Relaxed structures from a DFT study of Al(N(CH3)2)F2 adsorbed on Al/Ir-terminated IrAl(110)

They can include metastable forms and reference structures, such as a clean host or a free molecule. Learned potentials proposed many of the starting structures, and made any amorphous part.

A slab (Al33C2F2H6Ir32N), relaxed in rev-vdW-DF2 with the first 32 atoms held:
76
Lattice="10.4141 0 0 -3.4714 9.8185 0 0 0 25" pbc="T T F"
Ir 0.868 1.227 6
Al 3.471 1.227 6
Ir 6.075 1.227 6
Al 8.678 1.227 6
Al 0 3.682 6
Ir 2.603 3.682 6
Al 5.207 3.682 6
Ir 7.81 3.682 6
Ir -0.868 6.136 6
Al 1.736 6.136 6
Ir 4.339 6.136 6
Al 6.943 6.136 6
Al -1.736 8.591 6
Ir 0.868 8.591 6
Al 3.471 8.591 6
Ir 6.075 8.591 6
Al 0 0 8.126
Ir 2.603 0 8.126
Al 5.207 0 8.126
Ir 7.81 0 8.126
Ir -0.868 2.455 8.126
Al 1.736 2.455 8.126
Ir 4.339 2.455 8.126
Al 6.943 2.455 8.126
Al -1.736 4.909 8.126
Ir 0.868 4.909 8.126
Al 3.471 4.909 8.126
Ir 6.075 4.909 8.126
Ir -2.603 7.364 8.126
Al 0 7.364 8.126
Ir 2.603 7.364 8.126
Al 5.207 7.364 8.126
Ir 0.854 1.24 10.213
Ir 6.077 1.226 10.193
Ir 2.565 3.703 10.229
Al 5.206 3.686 10.249
Ir 7.822 3.666 10.193
Ir -0.837 6.114 10.212
Ir 4.334 6.142 10.194
Al -1.739 8.59 10.243
Ir 0.879 8.586 10.186
Ir 6.073 8.591 10.197
Al 3.466 1.236 10.278
Al 8.674 1.218 10.275
Al 0.01 3.68 10.337
Al 1.741 6.138 10.318
Al 6.942 6.134 10.272
Al 3.475 8.597 10.261
Ir -0.872 9.774 12.245
Ir 4.372 2.483 12.258
Ir 6.052 4.894 12.265
Ir -2.586 7.38 12.257
Ir 2.642 7.412 12.287
Ir 4.333 9.812 12.276
Ir -0.867 2.47 12.368
Al 8.613 4.899 12.415
Al 0.029 7.376 12.446
Al 5.197 0.03 12.511
Al 10.406 0.019 12.52
Ir 0.861 4.92 12.464
Al 3.469 4.926 12.462
Al 5.241 7.36 12.524
Al 6.971 2.458 12.563
Al 1.82 2.363 12.682
F 1.605 2.31 14.571
Al -0.053 3.053 14.629
N 0.611 4.874 14.69
H -1.39 5.634 14.857
H 2.654 4.396 15.103
H -0.114 6.849 15.127
C -0.386 5.788 15.284
H 2.235 6.132 15.262
C 1.878 5.102 15.427
F -0.777 2.698 16.094
H -0.451 5.604 16.371
H 1.708 4.953 16.508

A slab (Al33C2F2H6Ir32N), relaxed in rev-vdW-DF2 with the first 32 atoms held:
76
Lattice="10.4141 0 0 -3.4714 9.8185 0 0 0 25" pbc="T T F"
Ir 0.868 1.227 6
Al 3.471 1.227 6
Ir 6.075 1.227 6
Al 8.678 1.227 6
Al 0 3.682 6
Ir 2.603 3.682 6
Al 5.207 3.682 6
Ir 7.81 3.682 6
Ir -0.868 6.136 6
Al 1.736 6.136 6
Ir 4.339 6.136 6
Al 6.943 6.136 6
Al -1.736 8.591 6
Ir 0.868 8.591 6
Al 3.471 8.591 6
Ir 6.075 8.591 6
Al 0 0 8.126
Ir 2.603 0 8.126
Al 5.207 0 8.126
Ir 7.81 0 8.126
Ir -0.868 2.455 8.126
Al 1.736 2.455 8.126
Ir 4.339 2.455 8.126
Al 6.943 2.455 8.126
Al -1.736 4.909 8.126
Ir 0.868 4.909 8.126
Al 3.471 4.909 8.126
Ir 6.075 4.909 8.126
Ir -2.603 7.364 8.126
Al 0 7.364 8.126
Ir 2.603 7.364 8.126
Al 5.207 7.364 8.126
Ir 0.865 1.229 10.19
Ir 6.073 1.225 10.207
Ir 2.603 3.682 10.194
Ir 7.796 3.691 10.207
Ir -0.866 6.138 10.205
Ir 4.358 6.124 10.192
Ir 0.868 8.593 10.197
Ir 6.075 8.591 10.195
Al 3.467 1.222 10.262
Al 8.666 1.234 10.27
Al -0.014 3.694 10.275
Al 5.211 3.667 10.283
Al 1.743 6.138 10.261
Al 6.962 6.135 10.279
Al -1.732 8.596 10.265
Al 3.471 8.583 10.263
Ir 2.595 0.008 12.273
Ir 4.318 2.43 12.263
Ir 9.52 2.474 12.255
Ir 0.878 4.928 12.269
Ir 6.08 4.909 12.327
Ir -2.592 7.378 12.263
Ir 2.607 7.357 12.265
Ir 4.329 9.803 12.267
Al 10.406 0.015 12.486
Al 1.717 2.461 12.486
Al 3.497 4.919 12.517
Al 5.2 7.336 12.511
Al 0.009 7.374 12.494
Al 1.727 9.801 12.517
Al 6.933 2.41 12.737
Al -1.692 4.932 12.9
F 6.8 2.639 14.632
Al 6.578 4.441 14.702
N 8.454 4.926 14.903
H -2.442 7.003 15.01
H 9.237 2.963 15.181
C -1.817 6.259 15.534
H -0.77 6.605 15.485
C -1.108 3.96 15.639
H -0.053 4.283 15.601
F 5.694 4.847 16.059
H -2.128 6.22 16.592
H 8.994 3.892 16.695

A slab (Al33C2F2H6Ir32N), relaxed in rev-vdW-DF2 with the first 32 atoms held:
76
Lattice="10.4141 0 0 -3.4714 9.8185 0 0 0 25" pbc="T T F"
Ir 0.868 1.227 6
Al 3.471 1.227 6
Ir 6.075 1.227 6
Al 8.678 1.227 6
Al 0 3.682 6
Ir 2.603 3.682 6
Al 5.207 3.682 6
Ir 7.81 3.682 6
Ir -0.868 6.136 6
Al 1.736 6.136 6
Ir 4.339 6.136 6
Al 6.943 6.136 6
Al -1.736 8.591 6
Ir 0.868 8.591 6
Al 3.471 8.591 6
Ir 6.075 8.591 6
Al 0 0 8.126
Ir 2.603 0 8.126
Al 5.207 0 8.126
Ir 7.81 0 8.126
Ir -0.868 2.455 8.126
Al 1.736 2.455 8.126
Ir 4.339 2.455 8.126
Al 6.943 2.455 8.126
Al -1.736 4.909 8.126
Ir 0.868 4.909 8.126
Al 3.471 4.909 8.126
Ir 6.075 4.909 8.126
Ir -2.603 7.364 8.126
Al 0 7.364 8.126
Ir 2.603 7.364 8.126
Al 5.207 7.364 8.126
Ir 0.859 1.225 10.204
Al 3.453 1.203 10.244
Ir 6.058 1.235 10.188
Ir 2.617 3.67 10.191
Ir 7.812 3.681 10.195
Ir -0.86 6.139 10.197
Ir 4.337 6.139 10.197
Al 6.95 6.148 10.249
Ir 0.869 8.581 10.205
Ir 6.073 8.599 10.198
Al 8.66 1.24 10.279
Al 0.008 3.683 10.281
Al 5.215 3.689 10.284
Al 1.751 6.124 10.278
Al -1.739 8.586 10.273
Al 3.471 8.599 10.281
Ir 6.101 4.939 12.24
Ir 7.797 0.045 12.28
Ir 4.329 2.437 12.281
Ir 9.522 2.461 12.287
Ir 0.908 4.908 12.28
Ir 2.618 7.342 12.286
Ir 7.804 7.355 12.272
Ir -0.873 9.812 12.265
Al 5.226 0.02 12.483
Al 1.746 2.477 12.502
Al -1.709 4.905 12.478
Al -0.003 7.356 12.505
Al 5.197 7.39 12.495
Al 6.939 9.815 12.5
Al 3.486 4.902 12.861
Al 6.928 2.476 12.982
Al 4.56 2.849 14.681
F 3.93 4.568 14.712
N 6.494 2.714 14.955
H 6.801 4.821 15.041
H 6.405 0.612 15.319
H 8.205 3.847 15.557
C 7.103 3.911 15.583
H 7.947 1.381 15.772
C 6.852 1.516 15.758
F 3.814 2.108 15.982
H 6.783 4 16.636
H 6.482 1.617 16.791

A slab (Al33C2F2H6Ir32N), relaxed in rev-vdW-DF2 with the first 32 atoms held:
76
Lattice="10.4141 0 0 -3.4714 9.8185 0 0 0 25" pbc="T T F"
Ir 0.868 1.227 6
Al 3.471 1.227 6
Ir 6.075 1.227 6
Al 8.678 1.227 6
Al 0 3.682 6
Ir 2.603 3.682 6
Al 5.207 3.682 6
Ir 7.81 3.682 6
Ir -0.868 6.136 6
Al 1.736 6.136 6
Ir 4.339 6.136 6
Al 6.943 6.136 6
Al -1.736 8.591 6
Ir 0.868 8.591 6
Al 3.471 8.591 6
Ir 6.075 8.591 6
Al 0 0 8.126
Ir 2.603 0 8.126
Al 5.207 0 8.126
Ir 7.81 0 8.126
Ir -0.868 2.455 8.126
Al 1.736 2.455 8.126
Ir 4.339 2.455 8.126
Al 6.943 2.455 8.126
Al -1.736 4.909 8.126
Ir 0.868 4.909 8.126
Al 3.471 4.909 8.126
Ir 6.075 4.909 8.126
Ir -2.603 7.364 8.126
Al 0 7.364 8.126
Ir 2.603 7.364 8.126
Al 5.207 7.364 8.126
Ir 0.851 1.236 10.188
Ir 6.066 1.225 10.204
Al 8.661 1.203 10.244
Ir 2.605 3.681 10.195
Ir 7.824 3.67 10.191
Ir -0.87 6.139 10.197
Al 1.743 6.149 10.248
Ir 4.347 6.139 10.197
Ir 0.865 8.6 10.198
Ir 6.076 8.581 10.205
Al 3.453 1.241 10.279
Al 0.008 3.69 10.284
Al 5.215 3.683 10.28
Al 6.958 6.124 10.277
Al -1.736 8.6 10.282
Al 3.468 8.587 10.273
Ir 0.893 4.942 12.239
Ir 2.589 0.046 12.281
Ir 9.536 2.437 12.281
Ir 4.315 2.462 12.287
Ir 6.115 4.909 12.28
Ir -2.59 7.343 12.286
Ir 2.596 7.356 12.272
Ir 4.334 9.812 12.265
Al 0.02 0.021 12.484
Al 6.953 2.478 12.502
Al 3.499 4.906 12.477
Al -0.011 7.392 12.495
Al 5.203 7.357 12.505
Al 1.732 9.816 12.5
Al -1.722 4.902 12.862
Al 1.722 2.479 12.982
Al -0.644 2.85 14.681
F -1.279 4.567 14.713
N 1.291 2.73 14.953
H 1.569 4.843 15.019
H 1.228 0.63 15.339
H 2.99 3.891 15.539
C 1.886 3.94 15.568
H 2.76 1.424 15.784
C 1.664 1.545 15.769
F 9.031 2.104 15.984
H 1.57 4.034 16.621
H 1.293 1.653 16.8
